Relaxed point defects in IrN2 (P21/c)

Each is one defect in a periodic cell, named by the atoms that it adds and removes. Nearby atoms may have rearranged, and its site needn't be the most stable one. Unless it was free, the lattice is the bulk crystal's, which may come from another functional.

One interstitial C atom (CIr24N48), relaxed in r2SCAN with the lattice free:
73
Lattice="-6.4093 -4.9162 4.6036 -6.393 4.9115 4.621 10.942 -0.0147 -18.544" pbc="T T T"
N 9.729 -0.485 -17.64
N 8.83 0.417 -16.992
Ir 6.382 2.458 -15.075
Ir 8.661 -0.023 -14.949
N 5.833 0.471 -14.822
N 5.87 -2.035 -13.214
N 3.334 -0.501 -13.009
Ir 5.334 -0.012 -12.923
Ir 2.968 -2.469 -12.653
N 4.981 -2.939 -12.558
Ir 2.925 2.434 -12.629
N 4.984 1.982 -12.533
N 2.416 0.396 -12.36
N 0.325 -0.424 -10.878
N 5.139 -0.437 -10.884
N 2.654 -2 -10.685
N 2.572 2.917 -10.7
Ir 2.245 -0.013 -10.322
N 4.233 0.458 -10.23
N 1.669 2.011 -10.057
N 1.85 -2.942 -10.011
N -0.545 -2.021 -8.491
N 1.812 -0.492 -8.382
Ir -1.068 -0.007 -8.285
Ir 3.817 -0.025 -8.275
Ir 1.463 -2.476 -8.042
Ir 1.427 2.444 -8.024
N 0.906 -4.506 -7.75
N 0.902 0.405 -7.73
N -1.281 -0.446 -6.257
N 1.037 -2.006 -6.066
N 1.033 2.928 -6.064
Ir -1.851 -2.483 -5.986
Ir -1.785 2.438 -5.988
Ir 0.691 -0.03 -5.692
N 2.664 0.44 -5.59
N -2.164 0.463 -5.611
N 0.137 -2.917 -5.451
N 0.152 2.014 -5.394
N -2.13 -2.049 -3.962
N -2.019 2.86 -3.931
N -4.589 -0.502 -3.772
N 0.275 -0.494 -3.773
Ir -2.595 -0.018 -3.645
Ir -0.144 -2.481 -3.476
Ir -0.049 2.443 -3.365
N -2.999 -2.958 -3.327
N -2.92 1.966 -3.279
N -0.613 0.424 -3.103
N -2.792 -0.435 -1.604
N -2.804 4.455 -1.619
Ir -3.448 -2.501 -1.346
Ir -3.35 2.439 -1.324
Ir -5.697 -0.018 -1.085
Ir -0.753 0.073 -1.06
N -3.692 0.47 -0.957
N -1.38 2.037 -0.746
N -3.582 -2.052 0.69
N -3.559 2.866 0.727
N -6.094 -0.51 0.859
Ir -4.106 0.007 1.002
N -4.464 -2.954 1.353
N -4.476 2.007 1.44
N -7.018 0.36 1.474
N -4.276 -0.428 3.042
C -7.182 2.285 3.117
N -6.36 3.226 3.08
N -6.862 -2.001 3.193
Ir -4.841 -2.457 3.303
Ir -7.228 -0.063 3.551
N -8.02 1.831 3.96
Ir -10.503 -0.03 5.605
N -11.551 0.494 8.308
